Relaxed point defects in CdZnS2 (P-4m2)

Each is one defect in a periodic cell, named by the atoms that it adds and removes. Nearby atoms may have rearranged, and its site needn't be the most stable one. Unless it was free, the lattice is the bulk crystal's, which may come from another functional.

Ag in place of one Cd atom (AgCd11S24Zn12, charge -1), relaxed in r2SCAN:
48
Lattice="-3.9553 -7.9106 -5.7039 3.9553 -7.9106 5.7039 -7.9106 3.9553 5.7039" pbc="T T T"
Zn -2.004 -9.897 -2.853
Zn -5.9 -5.919 -2.865
Zn -2.002 -5.918 -2.857
S -1.964 -11.886 -1.583
S -5.941 -7.912 -1.577
S -1.969 -7.904 -1.572
S -5.942 -3.942 -1.561
S -1.971 -3.941 -1.574
Cd 0.005 -11.935 0.015
Cd -3.955 -7.909 -0.015
Cd -0.003 -7.91 0.002
Cd -7.973 -3.953 -0.026
Cd -3.951 -3.942 -0.005
Cd -0.001 -3.887 0.018
S 0.007 -13.859 1.6
S -3.947 -9.886 1.561
S -0.005 -9.903 1.551
S -7.921 -5.926 1.576
S -3.958 -5.931 1.573
S -0.015 -5.92 1.554
S -7.912 -1.982 1.578
S -3.951 -1.974 1.587
S 0.011 -1.96 1.598
Zn -1.968 -9.889 2.844
Zn 1.962 -5.964 2.849
Zn -5.945 -5.936 2.846
Zn -1.974 -5.94 2.848
Zn -5.936 -1.973 2.847
Zn -1.936 -1.985 2.836
Zn -5.928 -9.915 2.855
Zn 1.959 -9.859 2.858
S -5.946 -11.87 4.091
S -5.934 -7.911 4.119
S -1.967 -7.915 4.128
S 1.99 -7.909 4.098
S -5.932 -3.958 4.125
S -1.979 -3.964 4.137
S -5.941 0.005 4.122
Cd -3.955 -7.921 5.695
Cd 0.065 -7.916 5.68
Cd -3.956 -3.961 5.711
Cd 0.018 -3.971 5.699
Cd -3.964 0.007 5.698
S -3.967 -5.947 7.27
S 0.014 -5.946 7.277
S -3.955 -1.971 7.269
Zn -1.975 -5.91 8.55
Ag -3.954 -3.953 11.397

Ag in place of one Cd atom (AgCd11S24Zn12, charge +3), loosely relaxed in r2SCAN:
48
Lattice="-3.9553 -7.9106 -5.7039 3.9553 -7.9106 5.7039 -7.9106 3.9553 5.7039" pbc="T T T"
Zn -6.427 -5.979 -2.585
S -2.071 -11.716 -1.589
S -5.913 -7.913 -1.561
S -5.867 -3.996 -1.619
S -1.953 -7.877 -1.501
S -1.954 -4.008 -1.483
Cd -4.027 -11.785 0.006
Cd -7.895 -7.889 0.044
Cd -3.955 -7.835 0.047
Cd -7.797 -3.907 0.019
Cd 0.053 -8.003 0.102
Ag -11.07 -4.537 0.116
Cd -3.981 -4.008 0.052
S -0.744 -14.599 0.221
S -0.021 -10.098 1.544
S -7.797 -1.898 1.535
S -3.944 -9.844 1.57
S 0.009 -5.962 1.597
S -7.893 -5.881 1.583
S -3.936 -5.92 1.642
S -3.95 -2.005 1.584
S -0.017 -2.01 1.75
Zn -2.006 -9.928 2.836
Zn -5.913 -9.761 2.8
Zn -5.916 -5.864 2.875
Zn -1.957 -5.906 2.884
Zn -9.817 -5.824 2.886
Zn -5.87 -1.958 2.896
Zn -2.072 -1.984 2.919
Zn -9.282 -2.002 3.22
S -5.793 -11.773 4.044
S -5.86 -7.86 4.129
S -1.887 -7.943 4.066
S -2.019 -3.951 4.154
S -5.968 -3.919 4.155
S -5.924 0.035 4.17
S 1.978 -7.332 4.491
Cd -7.926 -7.958 5.464
Cd -3.848 -7.819 5.642
Cd -3.998 -3.887 5.706
Cd -0.155 -7.926 5.85
Cd -7.845 0.017 5.796
S -3.997 -5.879 7.29
S -0.16 -5.861 7.287
S -3.95 -1.943 7.314
Zn -5.936 -6.449 8.252
Zn -5.932 -1.72 8.474
Zn -2.08 -5.931 8.605

Ag in place of one Cd atom (AgCd11S24Zn12, charge +2, atomic moments summing to 0.7 μB), relaxed in r2SCAN:
48
Lattice="-3.9553 -7.9106 -5.7039 3.9553 -7.9106 5.7039 -7.9106 3.9553 5.7039" pbc="T T T"
Zn -6.248 -6.065 -2.919
S -5.849 -4.089 -1.724
S -2.054 -11.646 -1.574
S -5.94 -7.93 -1.612
S -1.931 -7.877 -1.51
S -1.924 -4.046 -1.483
Cd -7.801 -3.985 -0.092
Cd -7.897 -7.896 0.015
Cd -3.982 -7.849 -0.012
Cd -4.01 -4.015 0
Ag -11.208 -4.354 0.184
S -0.838 -14.291 0.619
S -3.957 -9.836 1.544
S -7.774 -1.969 1.485
S -3.942 -2.016 1.544
S 0.005 -10.027 1.577
S -7.864 -5.891 1.554
S -3.939 -5.933 1.602
S 0.05 -5.978 1.662
S -0.014 -2.015 1.74
Zn -2.021 -9.972 2.826
Zn -5.914 -9.793 2.808
Zn -9.805 -5.804 2.827
Zn -5.911 -5.897 2.859
Zn -1.97 -5.947 2.867
Zn 2.002 -5.676 2.905
Zn -5.859 -1.97 2.863
Zn -2.046 -2.027 2.899
Zn -9.249 -2.021 3.179
S -5.846 -11.762 4.069
S -1.917 -7.981 4.059
S -5.887 -7.873 4.142
S -2.045 -3.989 4.149
S -5.951 -3.935 4.137
S -5.938 0.007 4.158
S 2.086 -7.224 4.74
Cd -7.936 -7.914 5.534
Cd -3.87 -7.85 5.648
Cd -4.006 -3.887 5.731
Cd -0.079 -3.892 5.694
Cd -0.156 -7.897 5.815
Cd -7.836 -4.007 5.798
Cd -7.817 0.001 5.832
S -3.995 -5.902 7.291
S -0.253 -5.859 7.279
S -3.972 -1.937 7.33
Zn -5.919 -6.464 8.275
Zn -2.101 -5.904 8.666

Ag in place of one Cd atom (AgCd23S48Zn24, charge +1, atomic moments summing to 1.5 μB), relaxed in r2SCAN:
96
Lattice="0 7.9106 11.4078 7.9106 -11.8659 0 7.9106 11.8659 0" pbc="T T T"
Cd 7.92 -7.978 0.009
Cd 7.908 -3.964 0.003
Cd 11.869 -3.946 0
Ag 0.007 0.005 0.004
Cd 7.909 7.985 0.006
S 7.912 -9.949 1.602
S 7.911 -5.967 1.56
S 3.937 -1.966 1.573
S 7.909 -1.974 1.571
S 11.878 -1.968 1.577
S 3.939 1.974 1.572
S 7.91 1.994 1.566
S 11.884 1.975 1.572
S 3.958 5.937 1.569
S 11.863 5.938 1.571
S 7.909 5.977 1.565
S 7.896 9.952 1.599
Zn 5.933 -5.939 2.833
Zn 9.889 -5.938 2.832
Zn 5.927 -1.969 2.845
Zn 9.889 -1.968 2.845
Zn 5.926 1.99 2.836
Zn 9.893 1.992 2.833
Zn 5.932 5.944 2.84
Zn 9.886 5.943 2.84
Zn 1.98 1.959 2.869
Zn 13.844 1.958 2.869
Zn 5.929 9.897 2.872
Zn 9.884 9.903 2.863
S 5.93 -3.956 4.107
S 9.893 -3.957 4.105
S 5.928 0.012 4.118
S 9.893 0.014 4.116
S 1.982 3.952 4.117
S 5.933 3.969 4.121
S 9.888 3.968 4.124
S 13.84 3.95 4.118
S 5.934 7.912 4.13
S 9.879 7.919 4.125
S 1.98 -0.005 4.158
S 13.837 -0.005 4.157
Cd 7.913 -3.946 5.676
Cd 3.974 0.009 5.721
Cd 7.913 0.028 5.683
Cd 11.849 0.014 5.717
Cd 3.956 3.958 5.702
Cd 7.91 3.962 5.705
Cd 11.866 3.952 5.701
Cd 3.949 7.917 5.694
Cd 7.906 7.913 5.712
Cd 11.871 7.912 5.689
Cd 7.904 11.864 5.727
Cd 7.911 15.803 5.684
S 7.91 -5.936 7.242
S 7.912 -1.962 7.248
S 3.957 1.988 7.29
S 7.91 1.985 7.285
S 11.863 1.989 7.294
S 3.941 5.944 7.281
S 7.907 5.939 7.295
S 11.873 5.942 7.284
S 3.953 9.89 7.281
S 7.911 9.882 7.301
S 11.878 9.877 7.29
S 7.911 13.852 7.29
Zn 5.957 -1.966 8.539
Zn 9.877 -1.964 8.528
Zn 1.951 5.935 8.534
Zn 13.87 5.922 8.529
Zn 5.935 1.979 8.565
Zn 9.884 1.981 8.567
Zn 5.917 5.935 8.562
Zn 9.892 5.931 8.564
Zn 5.924 9.895 8.566
Zn 9.895 9.895 8.568
Zn 5.934 13.851 8.564
Zn 9.887 13.855 8.565
S 5.944 -0.01 9.834
S 9.884 -0.009 9.83
S 1.969 3.978 9.832
S 5.931 3.958 9.835
S 9.889 3.957 9.839
S 13.849 3.971 9.832
S 1.895 7.926 9.797
S 5.897 7.915 9.844
S 9.921 7.912 9.845
S 13.93 7.903 9.809
S 5.932 11.875 9.835
S 9.894 11.876 9.834
Cd 3.95 3.965 11.405
Cd 3.881 7.915 11.394
Cd 7.906 7.917 11.396
Cd 11.933 7.911 11.397
Cd 3.953 11.865 11.406
Cd 7.913 11.894 11.405
Cd 11.874 11.867 11.406

Ag in place of one Cd atom (AgCd23S48Zn24, atomic moments summing to 0.8 μB), relaxed in r2SCAN:
96
Lattice="0 7.9106 11.4078 7.9106 -11.8659 0 7.9106 11.8659 0" pbc="T T T"
Cd 7.909 -3.976 0.003
Ag 7.915 11.864 0.038
S 7.951 -9.95 1.613
S 7.913 -5.983 1.557
S 3.943 -1.967 1.569
S 7.905 -1.99 1.571
S 11.864 -1.977 1.586
S 3.968 1.976 1.576
S 7.918 1.988 1.568
S 11.883 1.964 1.568
S 3.958 5.931 1.561
S 11.862 5.932 1.559
S 7.909 5.977 1.559
S 7.886 9.943 1.607
Zn 5.931 -5.941 2.829
Zn 9.891 -5.939 2.834
Zn 5.922 -1.979 2.841
Zn 9.883 -1.977 2.849
Zn 13.859 1.949 2.848
Zn 5.941 1.974 2.848
Zn 9.901 1.978 2.837
Zn 5.932 5.935 2.838
Zn 9.887 5.942 2.837
Zn 2.009 1.967 2.872
Zn 5.924 9.888 2.871
Zn 9.882 9.91 2.853
S 5.933 -3.964 4.111
S 9.883 -3.963 4.116
S 5.932 -0.004 4.125
S 9.888 0.004 4.122
S 13.857 3.945 4.108
S 1.985 3.957 4.125
S 5.939 3.958 4.121
S 9.883 3.96 4.112
S 5.934 7.902 4.132
S 9.878 7.921 4.116
S 1.993 -0.002 4.159
S 13.839 -0.005 4.151
Cd 7.906 -3.954 5.695
Cd 3.971 -0.002 5.721
Cd 7.911 0.004 5.694
Cd 11.857 0.007 5.707
Cd 11.869 3.945 5.682
Cd 0.003 3.952 5.698
Cd 3.962 3.957 5.708
Cd 7.915 3.954 5.703
Cd 3.948 7.909 5.702
Cd 7.912 7.911 5.711
Cd 11.866 7.914 5.694
Cd 7.913 11.865 5.717
S 7.898 -5.939 7.259
S 7.918 -1.968 7.257
S 3.957 1.982 7.29
S 7.91 1.975 7.279
S 11.865 1.984 7.283
S 3.947 5.935 7.285
S 7.908 5.931 7.284
S 11.852 5.92 7.251
S 3.968 9.894 7.263
S 7.926 9.885 7.289
S 11.887 9.88 7.283
S 7.909 13.848 7.285
Zn 9.897 -1.988 8.534
Zn 13.827 5.949 8.536
Zn 5.962 -2.019 8.565
Zn 5.936 1.97 8.566
Zn 9.886 1.979 8.559
Zn 5.927 5.931 8.561
Zn 9.891 5.931 8.556
Zn 1.957 5.976 8.556
Zn 5.938 9.886 8.551
Zn 9.909 9.886 8.561
Zn 5.932 13.847 8.564
Zn 9.885 13.855 8.566
S 5.947 -0.023 9.829
S 9.893 -0.008 9.818
S 1.969 3.98 9.829
S 5.931 3.951 9.838
S 9.886 3.955 9.836
S 13.84 3.969 9.821
S 1.941 7.942 9.824
S 5.931 7.911 9.836
S 9.894 7.907 9.837
S 13.883 7.879 9.83
S 5.938 11.864 9.831
S 9.896 11.87 9.834
Cd 7.926 -0.085 11.402
Cd 3.944 3.967 11.404
Cd 11.87 3.965 11.405
Cd 3.904 7.92 11.377
Cd 7.913 7.909 11.402
Cd 11.921 7.896 11.382
Cd 3.956 11.856 11.401
Cd 7.917 11.884 11.406
Cd 11.88 11.854 11.403
Cd 7.901 15.901 11.402
